Relaxed surfaces of Os4Si2ThP2Na2 (P4/nmm)

Miller indices refer to the conventional cell with roughly a = 4.2 Å, c = 22.5 Å. A slab's termination, or an adsorbate's site, needn't be the most stable one. Unless it was free, the lattice is the bulk crystal's, which may come from another functional.

A (001) slab (4 Na, 8 Os, 4 P, 4 Si and 2 Th atoms, net moment 0.5 μB), relaxed in r2SCAN with the first 12 atoms held:
22
Lattice="4.1534 0 0 0 4.1534 0 0 0 36.4612" pbc="T T F"
Th 3.115 3.115 12.633
Si 1.038 1.038 13.857
Os 3.115 1.038 15.047
Os 1.038 3.115 15.047
Si 3.115 3.115 16.238
Th 1.038 1.038 17.462
Si 3.115 3.115 18.835
Os 3.115 1.038 20.013
Os 1.038 3.115 20.013
P 1.038 1.038 21.094
Na 3.115 3.115 22.285
Na 1.038 1.038 24.099
Na 1.038 1.038 7.827
P 3.115 3.115 8.997
Os 3.115 1.038 10.08
Os 1.038 3.115 10.08
Si 1.038 1.038 11.262
P 3.115 3.115 25.229
Os 3.115 1.038 26.373
Os 1.038 3.115 26.373
P 1.038 1.038 27.52
Na 3.115 3.115 28.63

A (100) slab (12 Na, 24 Os, 12 P, 12 Si and 6 Th atoms, net moment 1.4 μB), relaxed in r2SCAN:
66
Lattice="4.1534 0 0 0 22.6554 0 0 0 26.0036" pbc="T T F"
Na 1.038 9.568 7.02
Na 1.038 15.53 7.396
P 1.038 5.422 7.535
Th 1.038 2.375 7.57
Si 1.038 18.995 7.633
Si 1.038 21.661 7.611
Os 3.115 0.118 7.862
Os 3.115 4.504 7.856
Os 3.115 17.906 7.946
P 1.038 12.467 7.998
Os 3.115 11.47 8.156
Na 3.115 7.128 9.529
Th 3.115 20.312 9.643
Os 1.038 17.805 9.832
Os 1.038 0.048 9.879
Si 3.115 1.201 9.949
Os 1.038 4.797 9.865
P 3.115 16.732 9.878
Si 3.115 3.653 10.002
P 3.115 10.136 10.024
Os 1.038 11.343 10.041
Na 3.115 13.742 9.958
P 1.038 5.985 11.92
Na 1.038 8.957 11.912
Si 1.038 18.923 11.933
Si 1.038 21.472 11.929
Th 1.038 2.43 11.992
Os 3.115 4.946 11.982
Os 3.115 11.362 12.008
P 1.038 12.54 12.028
Na 1.038 15.495 11.95
Os 3.115 17.758 11.961
Os 3.115 22.633 11.979
Os 1.038 0.022 14.024
Os 1.038 4.898 14.043
P 3.115 10.116 13.975
Os 1.038 11.293 13.995
Os 1.038 17.71 14.021
Th 3.115 20.225 14.011
Si 3.115 1.184 14.075
Si 3.115 3.733 14.07
Na 3.115 7.16 14.053
Na 3.115 13.699 14.092
P 3.115 16.671 14.083
Na 1.038 8.913 16.045
Os 3.115 11.312 15.963
P 1.038 12.519 15.979
Si 1.038 19.002 16.002
P 1.038 5.923 16.126
Os 3.115 17.858 16.138
Si 1.038 21.455 16.054
Os 3.115 22.607 16.125
Os 3.115 4.85 16.172
Th 1.038 2.344 16.36
Na 1.038 15.527 16.475
Os 1.038 11.185 17.847
P 3.115 10.189 18.005
Os 1.038 4.75 18.057
Os 1.038 18.151 18.148
Os 1.038 22.537 18.142
Si 3.115 0.994 18.393
Si 3.115 3.66 18.371
Th 3.115 20.28 18.434
P 3.115 17.233 18.468
Na 3.115 7.126 18.607
Na 3.115 13.087 18.983

A (113) slab (16 Na, 32 Os, 16 P, 16 Si and 8 Th atoms, net moment 1.3 μB), relaxed in r2SCAN with the first 36 atoms held:
88
Lattice="5.8738 0 0 2.9369 24.3084 0 0 0 26.5769" pbc="T T F"
P 5.874 4.038 11.374
Na 5.874 12.146 11.376
Os 4.405 16.487 11.489
Os 7.342 16.487 11.489
Si 5.874 20.537 11.488
Na 2.937 5.149 11.806
Os 1.468 9.493 11.92
Os 4.405 9.493 11.92
Na 2.937 13.837 12.034
Os 1.468 2.499 12.351
Os 4.405 2.499 12.351
Si 2.937 22.757 12.351
Na 5.874 6.839 12.463
P 5.874 14.948 12.466
Th 5.874 23.897 12.795
P 2.937 7.897 12.875
Si 5.874 0.868 13.292
Si 2.937 17.053 13.284
Os 4.405 21.115 13.288
Os 7.342 21.115 13.288
P 5.874 10.024 13.702
Th 5.874 18.333 13.782
P 2.937 2.974 14.111
Na 2.937 11.082 14.113
Os 4.405 15.422 14.226
Os 7.342 15.422 14.226
Si 2.937 19.473 14.225
Na 5.874 4.084 14.543
Os 1.468 8.428 14.657
Os 4.405 8.428 14.657
Na 5.874 12.773 14.771
Os 1.468 1.435 15.088
Os 4.405 1.435 15.088
Si 5.874 21.692 15.089
Na 2.937 5.775 15.201
P 2.937 13.883 15.203
Si 2.937 19.253 7.825
Os 4.472 23.215 7.867
Os 7.276 23.215 7.867
Na 2.937 12.91 8.038
Na 5.874 5.716 8.246
Th 5.874 20.644 8.288
P 5.874 11.997 8.498
Si 2.937 21.619 8.64
P 2.937 4.851 8.698
Os 4.434 17.756 8.859
Os 7.314 17.756 8.859
Na 5.874 14.961 9.063
Th 5.874 0.853 9.241
Os 1.555 10.556 9.377
Os 4.319 10.556 9.377
Na 2.937 7.778 9.494
Si 5.874 23.824 9.649
Os 1.449 3.457 9.709
Os 4.425 3.457 9.709
P 2.937 16.143 9.66
P 5.874 8.923 10.139
Os 4.368 22.166 10.522
Os 7.379 22.166 10.522
Si 2.937 1.845 10.559
Si 5.874 18.175 10.635
Th 2.937 19.345 10.964
P 2.937 11.162 11.143
P 5.874 6.766 15.448
Th 2.937 22.944 15.527
Si 5.874 16.035 16.04
Si 5.874 24.09 15.952
Os 4.399 20.032 16.106
Os 7.349 20.032 16.106
P 2.937 9.013 16.437
Th 2.937 17.136 16.539
P 5.874 1.825 16.879
Os 4.347 14.44 16.894
Os 7.401 14.44 16.894
Si 5.874 18.363 16.855
Na 5.874 10.136 17.056
Os 1.387 7.382 17.206
Os 4.487 7.382 17.206
Na 2.937 3.018 17.488
Os 1.5 0.23 17.741
Os 4.373 0.23 17.741
Si 2.937 20.765 17.78
P 5.874 13.049 17.874
P 2.937 5.943 18.096
Th 5.874 21.905 18.119
Na 2.937 12.023 18.206
Na 5.874 5.086 18.623
Si 2.937 23.04 18.758

A (101) slab (12 Na, 24 Os, 12 P, 12 Si and 6 Th atoms, net moment 1.2 μB), relaxed in r2SCAN:
66
Lattice="4.1534 0 0 0 23.033 0 0 0 28.0139" pbc="T T F"
Na 3.115 9.622 7.346
P 1.038 16.935 7.629
Os 3.115 17.769 8.118
Th 1.038 19.906 8.216
Si 1.038 0.126 8.903
Os 3.115 22.016 8.945
Na 3.115 14.775 9.04
Os 1.038 10.657 9.267
P 3.115 11.682 9.335
Si 1.038 2.721 9.414
Na 1.038 6.12 9.849
Os 3.115 3.734 9.922
Os 1.038 17.048 10.028
Si 3.115 18.139 10.391
Si 3.115 20.559 10.794
P 1.038 9.002 10.865
Os 1.038 21.703 10.938
Os 3.115 10.18 11.104
Th 3.115 1.058 11.155
Na 1.038 12.585 11.44
Os 1.038 3.477 11.799
P 1.038 15.481 11.816
P 3.115 4.524 12.041
Os 3.115 16.478 12.075
Na 3.115 7.505 12.514
Th 1.038 18.957 12.556
Os 1.038 9.855 13.036
Os 3.115 21.382 13.014
Si 1.038 22.529 13.181
P 3.115 11.011 13.266
Si 1.038 1.997 13.665
Na 3.115 13.921 13.774
Os 3.115 3.134 13.901
Os 1.038 16.155 14.113
Na 1.038 5.368 14.24
Si 3.115 17.291 14.348
P 1.038 8.278 14.748
Si 3.115 19.792 14.833
Os 3.115 9.433 14.978
Os 1.038 20.939 15
Th 3.115 0.331 15.458
Na 1.038 11.783 15.5
Os 1.038 2.81 15.939
P 1.038 14.764 15.973
P 3.115 3.807 16.198
Os 3.115 15.811 16.215
Na 3.115 6.703 16.573
Os 1.038 9.108 16.91
Th 1.038 18.23 16.859
P 3.115 10.286 17.149
Os 3.115 20.619 17.076
Si 1.038 21.762 17.22
Si 1.038 1.15 17.623
Os 3.115 2.24 17.986
Os 1.038 15.554 18.092
Na 3.115 13.168 18.165
Si 3.115 16.567 18.6
P 1.038 7.606 18.679
Os 3.115 8.631 18.747
Na 1.038 4.513 18.974
Si 3.115 19.162 19.111
Os 1.038 20.305 19.069
Th 3.115 22.415 19.797
Os 1.038 1.519 19.896
P 3.115 2.353 20.385
Na 1.038 9.667 20.668

A (102) slab (12 Na, 24 Os, 12 P, 12 Si and 6 Th atoms, net moment 0.6 μB), relaxed in r2SCAN with the first 30 atoms held:
66
Lattice="4.1534 0 0 0 24.1303 0 0 0 29.5317" pbc="T T F"
Os 3.115 14.821 12.082
P 3.115 9.204 12.234
Na 1.038 3.578 12.383
Th 3.115 22.465 12.672
Th 1.038 17.217 12.96
Na 3.115 11.973 13.249
P 1.038 6.347 13.398
Os 1.038 0.73 13.551
Os 3.115 7.418 13.791
Os 3.115 19.483 13.791
P 3.115 1.745 13.923
Os 1.038 14.106 14.031
Si 1.038 20.601 14.201
Si 3.115 15.213 14.437
Na 1.038 9.555 14.574
Na 3.115 4.566 14.957
Si 1.038 23.039 15.095
Si 3.115 17.65 15.331
Os 3.115 0.015 15.5
P 1.038 12.377 15.609
Os 1.038 6.703 15.741
Os 1.038 18.768 15.741
Os 3.115 13.391 15.981
P 3.115 7.774 16.133
Na 1.038 2.148 16.282
Th 3.115 21.035 16.572
Th 1.038 15.787 16.859
Na 3.115 10.544 17.149
P 1.038 4.917 17.298
Os 1.038 23.431 17.45
P 1.038 16.111 7.777
Os 3.115 16.842 8.406
Na 3.115 13.9 8.879
Th 1.038 18.937 8.871
P 1.038 7.818 9.569
Os 3.115 8.702 10.035
Os 3.115 20.889 9.957
Os 1.038 15.754 10.16
Si 1.038 22.023 10.189
Na 1.038 10.931 10.527
Si 3.115 16.761 10.706
Na 3.115 5.934 10.845
Si 1.038 0.304 11.13
Si 3.115 19.08 11.474
P 1.038 13.876 11.631
Os 3.115 1.282 11.716
Os 1.038 20.188 11.841
Os 1.038 8.096 11.873
Os 3.115 6.026 17.659
Os 3.115 18.064 17.69
Os 1.038 12.839 17.816
P 3.115 0.245 17.901
Si 1.038 19.171 18.058
Si 3.115 13.818 18.402
Na 1.038 8.187 18.686
Si 1.038 21.491 18.826
Na 3.115 3.19 19.005
Si 3.115 16.229 19.343
Os 3.115 22.498 19.371
Os 1.038 5.42 19.497
Os 1.038 17.363 19.574
P 3.115 6.303 19.963
Na 1.038 0.222 20.653
Th 3.115 19.315 20.66
Os 1.038 21.41 21.126
P 3.115 22.141 21.755

A (201) slab (20 Na, 40 Os, 20 P, 20 Si and 10 Th atoms), relaxed in r2SCAN with the first 42 atoms held:
110
Lattice="4.1534 0 0 0 45.5008 0 0 0 25.7946" pbc="T T F"
Si 3.115 43.651 11.011
Os 3.115 22.087 11.12
Os 1.038 44.837 11.12
Si 1.038 23.273 11.229
Th 3.115 1.741 11.34
Si 1.038 25.858 11.466
Os 1.038 4.281 11.573
Os 3.115 27.032 11.573
P 3.115 5.357 11.672
Na 1.038 29.294 11.78
Na 3.115 8.35 11.946
P 1.038 32.231 12.05
Os 1.038 10.617 12.154
Os 3.115 33.367 12.154
P 3.115 11.753 12.258
Na 1.038 35.634 12.362
Na 3.115 14.69 12.527
P 1.038 38.627 12.636
Os 1.038 16.952 12.735
Os 3.115 39.703 12.735
Si 3.115 18.126 12.842
Th 1.038 42.244 12.967
Si 3.115 20.711 13.079
Os 1.038 21.897 13.188
Os 3.115 44.648 13.188
Si 1.038 0.333 13.297
Th 3.115 24.301 13.408
Si 1.038 2.918 13.534
Os 3.115 4.092 13.641
Os 1.038 26.842 13.641
P 3.115 27.918 13.74
Na 1.038 6.354 13.849
Na 3.115 30.911 14.014
P 1.038 9.291 14.118
Os 3.115 10.427 14.222
Os 1.038 33.178 14.222
P 3.115 34.314 14.326
Na 1.038 12.694 14.43
Na 3.115 37.251 14.595
P 1.038 15.687 14.704
Os 3.115 16.763 14.803
Os 1.038 39.513 14.803
Na 3.115 9.87 6.559
Na 1.038 36.205 7.475
Na 3.115 15.22 8.027
P 1.038 33.093 7.982
Os 1.038 11.126 8.321
P 3.115 12.16 8.314
Os 3.115 34.031 8.344
P 1.038 39.614 8.283
Si 3.115 18.646 8.574
Th 1.038 42.645 8.636
Os 3.115 40.497 8.68
Os 1.038 17.528 8.768
Si 3.115 21.276 8.787
Si 1.038 0.621 9.038
Os 1.038 22.373 9.086
Th 3.115 24.853 9.139
Os 3.115 44.973 9.089
Na 3.115 31.158 9.2
Si 1.038 3.201 9.339
P 3.115 27.922 9.292
Na 1.038 6.65 9.391
Os 1.038 26.994 9.504
Os 3.115 4.273 9.678
P 1.038 9.598 10.043
Os 3.115 10.773 10.175
Os 1.038 33.683 10.209
Na 3.115 37.773 10.183
Na 1.038 13.175 10.386
P 3.115 34.894 10.436
P 1.038 16.149 10.563
Os 3.115 17.23 10.634
Th 1.038 19.735 10.721
Os 1.038 40.034 10.664
Si 3.115 41.17 10.887
Si 3.115 40.735 14.82
Si 3.115 43.226 15.103
Th 1.038 19.302 15.211
Os 3.115 21.729 15.255
Si 1.038 22.896 15.319
Os 1.038 44.397 15.252
Si 1.038 25.358 15.461
Th 3.115 1.247 15.659
Os 1.038 3.816 15.739
Os 3.115 26.493 15.707
P 3.115 4.907 15.821
Os 1.038 10.365 16.123
Os 3.115 32.9 16.103
P 1.038 31.891 16.153
P 3.115 11.347 16.358
Na 3.115 8.054 16.466
Na 1.038 28.834 16.621
Os 1.038 16.745 16.708
Os 3.115 39.61 16.828
Na 1.038 35.06 17.009
Na 3.115 14.35 17.09
Si 3.115 17.802 17.072
P 1.038 38.657 17.053
Os 1.038 21.576 17.265
Th 1.038 41.711 17.257
Os 3.115 44.122 17.263
Si 3.115 20.435 17.38
Os 3.115 3.488 17.595
Si 1.038 45.212 17.581
Si 1.038 2.343 17.744
Os 1.038 25.904 17.691
Th 3.115 23.764 17.797
P 3.115 26.782 18.083
Na 1.038 4.444 19.641

A (201) slab (20 Na, 40 Os, 20 P, 20 Si and 10 Th atoms, net moment 2.8 μB), relaxed in r2SCAN with the first 42 atoms held:
110
Lattice="4.1534 0 0 0 45.5008 0 0 0 26.3757" pbc="T T F"
Si 1.038 23.273 11.229
Th 3.115 1.741 11.34
Si 1.038 25.858 11.466
Os 1.038 4.281 11.573
Os 3.115 27.032 11.573
P 3.115 5.357 11.672
Na 1.038 29.294 11.78
Na 3.115 8.35 11.946
P 1.038 32.231 12.05
Os 1.038 10.617 12.154
Os 3.115 33.367 12.154
P 3.115 11.753 12.258
Na 1.038 35.634 12.362
Na 3.115 14.69 12.527
P 1.038 38.627 12.636
Os 1.038 16.952 12.735
Os 3.115 39.703 12.735
Si 3.115 18.126 12.842
Th 1.038 42.244 12.967
Si 3.115 20.711 13.079
Os 1.038 21.897 13.188
Os 3.115 44.648 13.188
Si 1.038 0.333 13.297
Th 3.115 24.301 13.408
Si 1.038 2.918 13.534
Os 3.115 4.092 13.641
Os 1.038 26.842 13.641
P 3.115 27.918 13.74
Na 1.038 6.354 13.849
Na 3.115 30.911 14.014
P 1.038 9.291 14.118
Os 3.115 10.427 14.222
Os 1.038 33.178 14.222
P 3.115 34.314 14.326
Na 1.038 12.694 14.43
Na 3.115 37.251 14.595
P 1.038 15.687 14.704
Os 3.115 16.763 14.803
Os 1.038 39.513 14.803
Si 3.115 40.687 14.91
Th 1.038 19.304 15.036
Si 3.115 43.272 15.147
Na 3.115 9.827 6.625
Na 3.115 15.224 8.021
Os 1.038 11.142 8.329
P 3.115 12.164 8.316
P 1.038 39.76 8.292
Si 3.115 18.649 8.562
Th 1.038 42.777 8.595
Os 3.115 40.632 8.685
Os 1.038 17.532 8.763
Si 3.115 21.292 8.768
Si 1.038 0.625 9.049
Os 1.038 22.383 9.079
Th 3.115 24.858 9.129
Os 3.115 44.972 9.115
Si 1.038 3.198 9.346
P 3.115 27.923 9.298
Na 3.115 31.539 9.319
Na 1.038 6.65 9.404
Os 1.038 26.991 9.501
Os 3.115 4.272 9.678
Na 3.115 37.695 9.732
P 1.038 9.596 10.041
Os 3.115 10.77 10.179
P 3.115 34.644 10.202
Os 1.038 33.652 10.274
Na 1.038 13.185 10.386
P 1.038 16.157 10.557
Os 3.115 17.238 10.632
Th 1.038 19.756 10.683
Os 1.038 40.048 10.668
Si 3.115 41.184 10.913
Os 3.115 22.113 11.104
Si 3.115 43.645 11.058
Os 1.038 44.813 11.126
Os 3.115 21.732 15.25
Si 1.038 22.9 15.318
Os 1.038 44.432 15.271
Si 1.038 25.361 15.463
Th 3.115 1.288 15.693
Os 1.038 3.807 15.743
Os 3.115 26.497 15.708
P 3.115 4.888 15.819
Na 3.115 7.859 15.99
Os 3.115 32.893 16.101
Os 1.038 10.274 16.197
P 1.038 31.901 16.174
P 3.115 11.449 16.335
Na 1.038 28.85 16.643
Os 1.038 16.772 16.697
Os 3.115 39.554 16.875
Na 3.115 14.394 16.972
Si 3.115 17.846 17.03
Na 1.038 35.006 17.057
P 1.038 38.623 17.078
Th 1.038 41.687 17.247
Si 3.115 20.419 17.327
Os 1.038 21.573 17.26
Os 3.115 44.162 17.297
Os 3.115 3.512 17.613
Si 1.038 45.253 17.607
Os 1.038 25.913 17.69
Si 1.038 2.396 17.814
Th 3.115 23.768 17.781
Os 3.115 9.902 18.047
P 1.038 8.88 18.06
P 3.115 26.786 18.084
Na 1.038 5.82 18.355
Na 1.038 11.217 19.751

A (113) slab (16 Na, 32 Os, 16 P, 16 Si and 8 Th atoms, net moment 1.3 μB), relaxed in r2SCAN:
88
Lattice="5.8738 0 0 2.9369 24.3084 0 0 0 26.5769" pbc="T T F"
Na 5.918 4.733 7.557
Si 2.872 19.504 7.743
Os 4.461 23.348 7.908
Na 2.923 13.059 8.139
Th 5.773 20.818 8.313
P 2.995 4.752 8.714
P 5.869 12.137 8.698
Os 4.391 17.984 8.718
Os 7.278 17.96 8.728
Si 2.887 21.846 8.724
Na 5.84 15.134 8.946
Na 2.946 7.832 9.416
Os 1.587 10.71 9.519
Os 4.279 10.709 9.518
P 2.905 16.323 9.477
Th 0.128 0.768 9.626
Si 5.925 23.836 9.667
Os 1.489 3.417 9.805
Os 4.476 3.398 9.801
P 5.872 9.037 10.183
Si 5.842 18.301 10.526
Si 2.977 1.81 10.633
Os 4.378 22.249 10.58
Os 7.378 22.25 10.575
Th 2.926 19.387 10.919
P 2.935 11.219 11.341
Os 4.364 16.597 11.314
Os 7.317 16.593 11.314
P 5.909 3.946 11.478
Si 5.862 20.623 11.506
Na 5.866 12.24 11.617
Na 2.977 5.106 11.721
Na 2.911 13.976 11.865
Os 1.454 9.504 11.986
Os 4.418 9.504 11.986
Na 5.891 6.796 12.211
P 5.84 15.077 12.348
Si 2.949 22.813 12.425
Os 1.516 2.395 12.477
Os 4.422 2.378 12.473
P 2.938 7.857 12.818
Th 5.87 23.929 12.891
Si 2.903 17.118 13.154
Os 4.382 21.108 13.304
Os 7.365 21.121 13.272
Si 5.907 0.803 13.423
Th 5.878 18.301 13.686
P 5.873 10.065 13.759
Os 4.388 15.544 14.104
Os 7.295 15.527 14.1
P 2.971 2.845 14.229
Si 2.925 19.416 14.152
Na 2.92 11.125 14.366
Os 1.483 8.418 14.591
Os 4.393 8.417 14.591
Na 5.9 3.946 14.712
Na 5.834 12.816 14.856
Na 2.945 5.681 14.959
P 2.902 13.975 15.099
Si 5.886 21.607 15.071
P 5.876 6.703 15.236
Os 1.493 1.329 15.263
Os 4.447 1.324 15.263
Th 2.947 22.842 15.658
Si 5.833 16.111 15.944
Os 4.37 19.98 16.001
Os 7.37 19.981 15.997
Si 5.906 23.928 16.051
P 2.939 8.884 16.394
Os 4.335 14.524 16.776
Os 7.321 14.505 16.772
Si 5.823 18.393 16.91
Th 2.809 17.153 16.95
P 5.905 1.599 17.1
Os 1.35 7.212 17.058
Os 4.532 7.212 17.059
Na 5.865 10.089 17.161
Na 2.971 2.787 17.631
Os 4.469 24.269 17.849
P 2.942 5.784 17.878
P 5.816 13.169 17.863
Si 2.987 20.384 17.853
Os 7.357 24.245 17.859
Th 5.975 21.411 18.264
Na 5.888 4.862 18.438
Os 7.286 18.882 18.668
Si 3.002 22.726 18.834
Na 2.893 13.188 19.02

A (113) slab (16 Na, 32 Os, 16 P, 16 Si and 8 Th atoms, net moment 1.6 μB), relaxed in r2SCAN with the first 35 atoms held:
88
Lattice="5.8738 0 0 2.9369 24.3084 0 0 0 26.1594" pbc="T T F"
Os 4.405 14.358 11.071
Os 7.342 14.358 11.071
Si 5.874 18.408 11.071
Na 2.937 3.02 11.388
Os 1.468 7.364 11.502
Os 4.405 7.364 11.502
Na 2.937 11.708 11.616
Os 1.468 0.37 11.934
Os 4.405 0.37 11.934
Si 2.937 20.628 11.934
Na 5.874 4.71 12.046
P 5.874 12.819 12.048
Th 5.874 21.768 12.377
P 2.937 5.768 12.457
Si 2.937 14.924 12.867
Os 4.405 18.986 12.871
Os 7.342 18.986 12.871
Si 2.937 23.048 12.875
P 5.874 7.895 13.284
Th 5.874 16.204 13.364
P 2.937 0.845 13.694
Na 2.937 8.953 13.696
Os 4.405 13.293 13.808
Os 7.342 13.293 13.808
Si 2.937 17.344 13.808
Na 5.874 1.955 14.126
Os 1.468 6.299 14.24
Os 4.405 6.299 14.24
Na 5.874 10.644 14.353
Si 5.874 19.563 14.671
Os 4.405 23.614 14.671
Os 7.342 23.614 14.671
Na 2.937 3.646 14.783
P 2.937 11.754 14.785
Th 2.937 20.704 15.115
Na 2.937 10.815 7.639
Na 5.874 3.882 7.996
P 5.874 9.958 8.147
Th 5.874 18.222 8.077
P 2.937 2.817 8.332
Si 2.937 19.464 8.258
Os 4.333 15.686 8.499
Os 7.415 15.686 8.499
Na 5.874 12.972 8.571
Os 1.546 8.487 8.985
Os 4.328 8.487 8.985
Na 2.937 5.723 9.1
Os 1.381 1.426 9.29
Os 4.493 1.426 9.29
P 2.937 13.999 9.302
Si 5.874 21.727 9.301
P 5.874 6.83 9.709
Th 2.937 22.987 9.666
Os 4.391 20.063 10.024
Os 7.357 20.063 10.024
Si 5.874 24.124 10.091
Si 5.874 16.034 10.203
Th 2.937 17.209 10.548
P 2.937 9.045 10.753
P 5.874 1.973 11.03
Na 5.874 10.065 11.068
P 5.874 4.626 15.01
Si 5.874 21.909 15.495
Si 5.874 13.862 15.646
Os 4.423 17.904 15.589
Os 7.324 17.904 15.589
P 2.937 6.844 16.029
Th 2.937 15.293 16.317
Os 4.41 12.184 16.532
Os 7.338 12.184 16.532
P 2.937 23.952 16.505
Na 5.874 7.882 16.641
Si 5.874 16.243 16.572
Os 1.389 5.198 16.778
Os 4.485 5.198 16.778
Na 2.937 0.817 17.104
Os 4.447 22.339 17.275
Os 7.301 22.339 17.275
P 5.874 10.673 17.356
Si 2.937 18.505 17.406
Na 2.937 9.622 17.531
P 2.937 3.755 17.661
Th 5.874 19.386 17.94
Na 5.874 2.832 18.101
Si 2.937 12.833 18.213
Os 4.391 16.899 18.277
Os 7.357 16.899 18.277
Si 2.937 20.83 18.263

A (112) slab (16 Na, 32 Os, 16 P, 16 Si and 8 Th atoms, net moment 1.4 μB), relaxed in r2SCAN with the first 34 atoms held:
88
Lattice="5.8738 0 0 0 23.4045 0 0 0 26.9917" pbc="T T F"
Na 2.937 6.919 11.503
Th 2.937 18.488 11.468
P 0 8.018 11.788
Si 0 19.672 11.776
Os 1.468 2.596 11.899
Os 4.405 2.596 11.899
Os 1.468 15.649 12.25
Os 4.405 15.649 12.25
P 2.937 10.227 12.361
Si 2.937 21.977 12.373
Na 0 11.326 12.646
Th 0 23.162 12.68
Si 2.937 1.086 13.025
Na 2.937 13.082 13.101
P 0 14.235 13.4
Os 1.468 8.754 13.496
Os 4.405 8.754 13.496
Os 1.468 20.456 13.496
Os 4.405 20.456 13.496
P 0 3.273 13.592
Na 2.937 4.426 13.891
Si 2.937 16.422 13.967
Na 0 6.182 14.346
Th 0 17.751 14.311
P 2.937 7.281 14.631
Si 2.937 18.935 14.618
Os 1.468 1.858 14.742
Os 4.405 1.858 14.742
Os 1.468 14.912 15.093
Os 4.405 14.912 15.093
P 0 9.49 15.204
Si 0 21.24 15.216
Na 2.937 10.589 15.489
Th 2.937 22.425 15.523
Na 2.937 5.6 7.584
P 0 4.545 8.013
Os 1.466 10.049 8.137
Os 4.408 10.049 8.137
Si 2.937 17.956 8.302
Na 0 7.486 8.49
Th 0 19.13 8.784
P 2.937 8.536 9.034
Si 2.937 20.337 8.968
Os 1.566 3.308 9.148
Os 4.308 3.308 9.148
Na 2.937 12.207 9.531
Os 1.443 16.579 9.484
Os 4.431 16.579 9.484
P 0 10.999 9.63
Si 0 22.808 9.628
Th 2.937 0.613 9.819
Na 0 13.913 9.903
Si 0 1.812 10.156
P 2.937 15.088 10.517
Os 1.466 21.224 10.567
Os 4.408 21.224 10.567
Os 1.475 9.459 10.705
Os 4.399 9.459 10.705
P 2.937 4.08 10.818
Na 0 5.185 10.979
Si 0 17.204 11.21
Si 0 0.272 15.778
Na 0 12.347 16.034
Os 1.465 8.006 16.34
Os 4.408 8.006 16.34
P 2.937 13.486 16.261
Os 1.497 19.726 16.36
Os 4.377 19.726 16.36
P 2.937 2.406 16.525
Si 0 15.75 16.801
Na 0 3.553 17.015
P 0 6.526 17.244
Si 0 18.177 17.43
Os 1.442 0.883 17.49
Os 4.432 0.883 17.49
Na 2.937 5.548 17.458
P 2.937 8.815 17.849
Os 1.483 14.25 17.845
Os 4.39 14.25 17.845
Th 2.937 16.928 17.848
Si 2.937 20.477 18.159
Na 0 9.927 18.396
Th 0 21.489 18.414
Si 2.937 22.911 18.668
P 0 13.014 19.053
Os 1.41 18.981 19.119
Os 4.464 18.981 19.119
Na 2.937 13.469 20.299
